Relaxed structures: amorphous Ge24Se56.2S19.8

A learned potential made each cell by melting and quenching, and set its density. DFT then relaxed only the atoms.

A cell of the glass (Ge19S16Se45), relaxed in r2SCAN-D3:
80
Lattice="13.7186 0 0 0 13.7186 0 0 0 13.7186" pbc="T T T"
Se 7.345 3.125 0.336
S 0.201 4.744 0.34
Se 4.276 13.638 0.403
S 3.747 3.629 0.46
Se 8.104 13.204 0.503
Se 12.632 7.945 0.636
Se 6.363 6.878 0.965
Se 2.719 7.256 1.018
Ge 5.67 4.564 1.21
Se 0.927 10.764 1.248
Se 12.386 10.198 1.269
Ge 2.213 4.924 1.375
Se 4.832 11.761 1.697
Se 8.759 9.846 2.204
Se 9.741 6.31 2.273
Ge 6.827 12.809 2.487
Se 11.658 3.085 2.751
Se 2.738 0.622 3.317
Ge 5.78 6.879 3.278
S 6.609 1.1 3.432
S 5.6 4.647 3.428
Se 3.971 8.443 3.604
Se 1.817 4.665 3.677
Ge 11.292 5.224 3.699
Ge 9.144 8.084 3.741
Se 8.242 11.485 3.851
S 12.96 6.668 4.118
Ge 2.771 2.549 4.404
S 11.406 1.972 4.673
Se 13.2 0.864 5.04
Se 7.239 7.553 5.021
S 10.48 8.91 5.359
Ge 5.661 0.875 5.459
Se 4.457 9.102 5.836
Se 10.408 5.095 5.896
Ge 11.673 7.089 5.907
Se 4.341 12.703 5.922
Se 4.537 2.873 6.019
Se 1.177 2.112 6.289
Se 2.1 9.368 6.369
S 7.272 0.566 7.01
Se 10.367 12.524 7.053
Se 0.362 4.269 7.181
Se 12.331 11.244 7.187
Ge 5.99 12.552 7.636
Se 13.237 7.317 7.661
Se 7.269 10.558 7.709
S 6.803 5.015 8.339
Se 5.94 7.05 8.466
Se 2.102 4.676 8.628
Se 9.69 7.284 8.656
Se 2.067 9.749 8.655
Se 13.024 1.125 8.841
Se 9.07 11.643 8.784
Se 9.631 3.199 8.967
Ge 13.133 12.472 9.057
Se 1.773 12.026 9.223
Ge 8.632 5.33 9.588
Ge 11.846 7.162 9.598
S 4.986 12.88 9.639
S 9.571 1.743 10.605
S 12.231 9.103 10.685
Ge 11.72 0.993 10.796
Se 1.549 3.123 10.789
Ge 5.857 6.946 10.828
Se 11.983 5.204 10.95
Se 11.689 12.342 10.977
Se 6.491 12.112 11.096
S 1.35 7.051 11.289
S 4.371 5.407 11.52
Se 7.933 6.136 11.721
Se 4.748 8.879 11.734
Ge 0.469 4.917 11.833
Se 6.358 2.303 12.102
Ge 13.66 8.613 12.319
Ge 3.367 7.13 12.478
S 0.816 1.557 12.577
S 12.543 1.984 12.634
Se 1.272 10.584 12.63
Ge 6.262 0.012 12.832

A cell of the glass (Ge19S16Se45), relaxed in r2SCAN-D3:
80
Lattice="13.7186 0 0 0 13.7186 0 0 0 13.7186" pbc="T T T"
Se 1.734 10.286 0.11
Se 0.575 2.705 0.164
Se 6.603 1.922 0.424
Se 11.026 11.917 0.647
Ge 2.887 8.334 0.806
Ge 11.674 8.349 0.782
Ge 4.632 0.766 1.081
Se 10.498 2.266 1.538
S 8.03 5.997 1.794
Se 4.958 8.7 1.872
Se 12.187 10.343 1.937
Se 4.927 12.267 1.956
Se 1.72 6.759 2.141
Ge 1.46 1.873 2.228
S 3.634 2.254 2.426
S 11.551 6.899 2.52
Se 0.955 13.273 2.591
Se 8.742 12.996 3.098
Ge 9.414 7.068 3.193
S 9.35 3.054 3.28
Se 8.669 9.352 3.498
Ge 6.459 12.865 3.585
Se 0.498 3.495 3.658
Ge 4.063 8.648 4.049
Se 1.8 7.98 4.136
Se 11.845 0.757 4.336
Ge 8.38 1.315 4.288
S 6.126 1.169 4.43
Ge 0.15 13.408 4.836
Se 3.809 10.757 5.194
Se 9.151 5.939 5.288
Se 5.57 7.407 5.372
Ge 7.262 9.032 5.36
Se 0.121 11.117 5.53
Se 6.064 11.294 5.562
Ge 1.443 2.886 5.735
Se 3.504 4.03 5.86
S 11.672 8.438 6.02
S 1.701 0.674 6.098
S 10.087 11.888 6.188
Ge 11.099 1.741 6.37
Se 11.767 4.024 6.4
S 8.867 1.529 6.45
Ge 11.799 10.558 6.681
Ge 9.841 7.535 6.975
S 8.173 8.976 7.378
Se 0.072 3.722 7.515
S 11.968 0.685 8.109
Se 3.596 4.212 8.235
Ge 10.497 12.704 8.247
Se 6.701 5.816 8.353
Se 5.807 3.624 8.692
S 4.372 10.066 8.905
Se 11.742 10.843 9.037
Se 10.392 6.734 9.103
Se 3.128 8.214 9.057
Se 8.597 13.323 9.493
Se 1.088 9.04 9.809
Ge 8.473 5.407 9.906
Se 8.933 3.204 10.039
Se 1.542 1.652 10.247
Se 0.731 13.197 10.587
Se 4.384 10.954 10.886
S 12.419 13.535 11.361
Se 9.263 12.212 11.519
Se 7.351 6.415 11.834
Se 5.882 2.605 11.983
Se 6.18 10.018 12.12
Ge 1.243 8.644 12.169
Ge 2.374 2.085 12.436
Se 3.961 3.854 12.433
S 3.038 7.325 12.547
Se 12.885 7.561 12.577
Se 7.301 11.992 12.723
S 10.672 5.045 13.021
Se 3.237 13.7 13.088
Se 9.643 3.094 13.184
Ge 8.978 6.443 13.511
S 9.662 8.586 13.585
Se 12.508 13.558 13.574

A cell of the glass (Ge20S16Se46), relaxed in r2SCAN-D3:
82
Lattice="13.8291 0 0 0 13.8291 0 0 0 13.8291" pbc="T T T"
Ge 1.347 10.142 0.024
Se 8.27 4.617 0.078
Se 6.175 3.26 0.345
S 2.113 12.22 0.344
Se 12.856 10.132 0.42
Ge 12.656 7.851 0.893
Se 6.945 12.388 0.923
S 12.88 13.552 1
Ge 9.278 12.821 1.11
Se 6.903 10.063 1.207
Se 10.352 7.636 1.424
Se 2.554 8.699 1.452
S 9.641 1.154 1.689
S 6.103 1.97 2.031
Ge 0.854 12.836 2.095
Ge 1.121 2.618 2.186
Se 3.643 5.282 2.153
Se 12.672 3.258 2.255
Ge 11.765 1.077 2.385
Se 10.214 11.357 2.746
Se 13.607 6.934 2.878
Se 6.968 6.625 3.09
Se 1.861 0.709 3.368
Ge 2.365 10.048 3.393
Ge 11.352 7.113 3.523
Se 4.302 11.414 3.548
Se 2.042 4.319 3.581
S 0.475 11.224 3.592
Ge 5.317 5.132 3.814
Se 6.182 2.903 4.056
S 10.291 5.377 4.489
Ge 10.135 12.77 4.638
Se 11.915 0.501 4.654
S 8.968 8.802 4.756
Ge 8.493 6.62 4.924
Se 11.149 8.826 5.138
Se 2.258 8.579 5.239
Se 7.996 13.669 5.211
S 4.415 5.499 5.822
S 5.945 8.962 5.823
Se 3.907 12.027 5.794
Ge 3.951 9.753 6.45
S 10.492 11.693 6.574
Ge 5.772 7.002 6.824
S 7.772 6.019 6.946
Se 1.843 2.715 7.054
Se 0.839 13.175 7.21
Ge 8.68 12.787 7.293
Se 13.824 9.798 7.433
Se 5.611 1.423 7.707
Se 13.196 7.633 7.843
Se 12.882 0.45 8.18
S 7.221 11.55 8.431
Ge 3.352 1.505 8.467
Se 0.131 2.6 8.592
Se 3.912 9.516 8.789
Se 4.632 7.261 8.904
Se 2.449 13.135 8.925
Se 9.218 0.523 9.025
Se 12.879 10.967 9.429
Se 0.933 6.87 9.456
Ge 5.917 1.895 10.025
Ge 7.876 12.785 10.196
S 7.588 3.391 10.341
Se 3.728 2.668 10.517
S 6.545 5.152 10.456
Se 11.923 9.253 10.615
Se 11.137 3.265 11.254
Ge 0.098 8.158 11.279
Se 6.182 13.825 11.437
Se 9.074 11.237 11.538
S 1.833 9.506 11.78
Se 8.51 8.004 12.019
S 12.473 1.813 12.17
Se 0.426 3.234 12.405
Ge 7.1 6.233 12.404
Ge 6.433 9.386 12.675
Se 10.455 12.586 12.835
Se 10.553 4.76 12.939
Se 13.475 6.511 12.953
Se 5.289 7.202 13.465
Se 1.952 2.241 13.796

A cell of the glass (Ge19S16Se45), relaxed in r2SCAN-D3:
80
Lattice="13.7186 0 0 0 13.7186 0 0 0 13.7186" pbc="T T T"
S 4.508 7.932 0.009
Se 0.093 10.449 0.378
Se 6.549 1.125 0.468
Se 6.026 10.887 0.805
Se 9.238 4.158 0.97
Ge 13.148 5.825 0.985
S 1.499 6.678 1.117
Se 11.357 7.366 1.057
S 4.312 9.643 1.162
Se 2.918 0.422 1.373
Se 10.007 0.239 1.664
Ge 8.418 2.014 1.658
Se 4.811 4.172 1.683
Ge 4.794 1.811 1.884
Ge 12.43 9.294 1.92
Se 0.231 2.504 1.956
S 10.788 10.677 2.443
Se 12.475 4.242 2.596
Se 7.52 8.686 2.776
Se 3.61 6.876 3.611
Se 0.27 8.914 3.701
Ge 2.635 0.535 3.75
Se 3.788 4.569 3.813
Se 8.165 5.817 3.771
Ge 9.369 9.545 3.802
Se 7.967 2.027 4.018
Se 4.773 1.451 4.241
Se 0.616 1.702 4.165
Se 9.224 3.898 4.649
Se 5.19 9.919 4.636
Se 8.807 11.587 5.001
Se 2.007 12.389 5.113
Se 10.518 7.991 5.186
Ge 5.105 7.496 5.328
Ge 12.51 9.19 5.551
Se 7.128 6.438 5.836
Ge 6.878 10.938 6.063
Ge 3.91 11.485 6.173
Se 12.244 11.463 6.193
S 5.712 12.789 6.448
Se 3.962 7.34 7.376
Se 13.556 8.211 7.485
S 10.925 1.905 7.552
Se 6.288 3.761 7.81
S 2.334 1.739 7.897
S 7.078 9.653 7.869
Se 10.76 10.871 7.9
Se 3.321 10.878 8.392
Se 12.343 0.479 8.481
Ge 4.973 9.165 8.507
S 10.034 5.311 8.619
S 13.426 4.047 8.852
Ge 0.43 1.94 9.029
Ge 11.28 3.532 9.048
Se 5.885 1.834 9.105
Ge 12.387 9.563 9.052
S 6.478 5.339 9.342
Ge 3.639 2.297 9.648
Se 3.141 4.583 10.009
Ge 8.471 4.869 10.188
Se 0.082 11.051 10.311
S 5.496 8.493 10.545
Se 11.371 8.174 10.693
S 8.634 2.73 10.833
Se 1.649 7.718 11.131
Se 0.77 1.372 11.336
Se 10.797 2.912 11.292
Se 3.072 0.865 11.436
Ge 3.669 8.77 11.798
S 10.558 9.876 11.84
S 8.7 6.248 11.957
Se 3.177 11.09 12.061
Se 11.6 13.342 12.216
Se 3.72 4.702 12.31
Ge 12.406 11.084 12.252
Se 5.315 11.891 12.34
Se 13.38 4.825 12.557
Ge 1.732 5.952 12.726
S 9.727 13.115 13.353
Se 7.488 5.269 13.498

A cell of the glass (Ge20S16Se46), relaxed in r2SCAN-D3:
82
Lattice="13.8291 0 0 0 13.8291 0 0 0 13.8291" pbc="T T T"
Se 1.737 7.838 0.088
S 5.115 7.176 0.209
Se 2.854 4.196 0.283
Ge 10.066 8.797 0.341
Se 3.69 11.411 0.304
Se 9.415 11.106 0.434
Se 5.416 1.316 0.595
S 8.379 7.709 1.321
Se 12.452 4.565 1.505
Se 12.136 8.446 1.511
S 8.757 2.742 1.623
Ge 4.289 13.31 1.586
Ge 4.452 3.17 1.734
Se 11.549 0.832 2.197
Se 1.338 7.224 2.213
S 2.182 13.764 2.215
S 6.065 4.672 2.312
Ge 10.837 3.094 2.45
Se 9.342 13.725 2.441
Se 10.04 11.496 2.877
Se 5.922 12.205 2.93
Se 7.422 3.278 3.306
Se 11.345 7.744 3.587
Ge 12.201 5.502 3.672
Se 3.738 2.934 3.974
Ge 2.194 1.146 4.073
Se 0.019 2.042 4.396
S 10.746 3.978 4.496
Se 3.736 10.241 4.908
Se 5.843 13.465 4.891
S 0.004 5.769 5.178
Se 9.137 11.487 5.281
Se 6.429 7.38 5.633
S 2.118 13.605 5.823
Ge 3.97 12.366 5.906
Ge 0.449 3.735 6.018
Se 9.967 9.547 6.223
Ge 5.013 9.062 6.537
Se 2.52 4.327 7.044
Se 4.869 1.681 7.134
Ge 7.965 8.522 7.061
Se 8.624 3.516 7.17
S 12.827 3.03 7.581
Se 9.798 1.606 7.793
S 6.578 10.13 7.751
Se 3.233 8.196 7.861
Se 7.981 0.104 8.061
Se 4.212 12.15 8.261
Se 3.035 2.514 8.397
Se 8.869 7.092 8.749
S 0.668 10.809 8.682
Ge 6.421 1.687 8.917
Ge 2.841 10.303 8.868
S 0.099 6.35 9.134
Se 7.414 3.815 9.175
Ge 13.114 4.278 9.393
Se 9.804 10.708 9.494
S 12.486 13.445 9.848
Se 10.959 4.448 10.404
Ge 9.047 8.69 10.503
Ge 0.365 12.111 10.472
Se 3.553 6.181 10.753
S 0.786 3.546 10.874
Se 5.339 1.304 11.007
Ge 1.246 5.757 10.975
Se 3.396 9.861 11.113
Se 2.081 13.644 11.083
Se 5.882 12.911 11.473
Se 9.415 11.819 11.568
Se 7.022 9.119 11.664
Ge 11.303 13.34 11.737
Ge 3.675 12.079 11.87
Se 9.837 1.336 12.042
Se 10.635 7.849 12.053
S 7.973 5.583 12.238
Se 13.467 10.847 12.342
Se 11.202 3.21 12.359
Se 6.338 4.078 12.395
S 0.196 6.803 12.645
Ge 4.401 5.431 12.836
Ge 7.187 7.388 13.298
Se 12.794 12.784 13.5

A cell of the glass (Ge19S16Se45), relaxed in r2SCAN-D3:
80
Lattice="13.7186 0 0 0 13.7186 0 0 0 13.7186" pbc="T T T"
S 6.346 1.522 0.089
Se 12.177 2.853 0.106
Se 8.598 4.616 0.304
Se 0.511 12.469 0.436
Ge 4.528 0.358 0.652
S 4.975 4.837 0.798
Se 1.668 8.42 1.149
S 5.84 9.228 1.464
Se 8.672 10.804 1.636
Ge 0.801 6.325 1.873
Se 12.157 6.431 2.178
Se 11.007 0.053 2.288
Ge 11.729 2.322 2.367
Ge 13.056 12.612 2.553
S 6.753 10.607 2.694
S 4.211 0.186 2.873
S 0.102 2.495 3.148
Se 3.797 2.326 3.244
Se 12.68 10.33 3.199
S 10.19 3.573 3.37
Se 2.976 10.038 3.836
Se 1.939 5.73 3.861
Se 6.367 5.031 4.029
Se 7.298 1.168 4.129
Se 0.755 13.228 4.345
Ge 5.696 2.825 4.615
Ge 0.839 10.862 4.554
Ge 0.408 4.109 4.669
Ge 9.163 2.332 4.992
Se 8.804 7.491 5.318
S 3.965 11.198 5.457
Se 12.168 5.129 5.582
Se 10.517 0.529 5.692
Ge 7.599 5.541 5.969
Se 1.593 3.03 6.409
S 7.59 12.093 6.5
Se 10.837 10.148 6.623
S 8.852 3.785 6.659
Se 0.619 10.041 6.761
Se 5.217 2.616 6.95
Se 4.355 4.761 7.243
Ge 8.962 8.867 7.286
Ge 2.871 10.524 7.295
S 13.221 5.867 7.39
Ge 9.297 13.217 7.474
Se 6.276 6.023 7.873
Se 7.23 10.436 7.902
Se 11.96 2.354 8.044
Ge 0.088 3.805 8.091
S 3.727 8.704 8.309
Se 10.869 11.691 8.391
Se 3.087 12.335 8.821
Se 9.248 7.465 9.244
Se 8.55 0.905 9.268
Se 1.123 3.871 10.25
Se 11.187 8.288 10.201
Ge 11.713 2.322 10.385
Ge 3.294 9.226 10.436
Se 1.903 11.145 10.453
Se 10.868 4.499 10.787
Se 10.215 0.501 10.873
Se 5.159 3.704 10.877
S 7.379 3.933 10.946
Se 0.246 1.868 11.082
S 1.917 7.616 11.136
Se 5.531 9.247 11.348
Se 10.078 9.919 11.663
S 7.848 5.523 12.149
Se 12.455 12.359 12.688
Ge 4.846 3.051 13.136
Ge 10.836 4.663 13.159
Se 4.94 6.583 13.164
Ge 2.581 6.992 13.178
S 11.48 10.313 13.226
Se 3.975 12.094 13.215
Ge 5.749 10.561 13.348
Se 7.785 11.851 13.433
Se 2.859 1.791 13.487
Se 11.713 6.848 13.63
Se 1.365 5.036 13.674
